Relaxed crystal structures

Zr3BiO (Cmcm), relaxed in r2SCAN:
{"group": "Cmcm", "cell": {"a": 3.688, "b": 11.567, "c": 8.855}, "sites": [["Zr", "4c", 0, 0.0407, 0.25], ["Zr", "8f", 0, 0.3778, 0.0437], ["Bi", "4c", 0, 0.7486, 0.25], ["O", "4a", 0, 0, 0]]}

Zr3ZnO (Cmcm), relaxed in LDA:
{"group": "Cmcm", "cell": {"a": 3.348, "b": 11.041, "c": 8.678}, "sites": [["Zr", "4c", 0, 0.0511, 0.25], ["Zr", "8f", 0, 0.37, 0.0476], ["Zn", "4c", 0, 0.7467, 0.25], ["O", "4a", 0, 0, 0]]}

Zr3RuO (Cmcm), relaxed in LDA:
{"group": "Cmcm", "cell": {"a": 3.246, "b": 11.174, "c": 8.782}, "sites": [["Zr", "4c", 0, 0.0561, 0.25], ["Zr", "8f", 0, 0.365, 0.0567], ["Ru", "4c", 0, 0.7463, 0.25], ["O", "4a", 0, 0, 0]]}
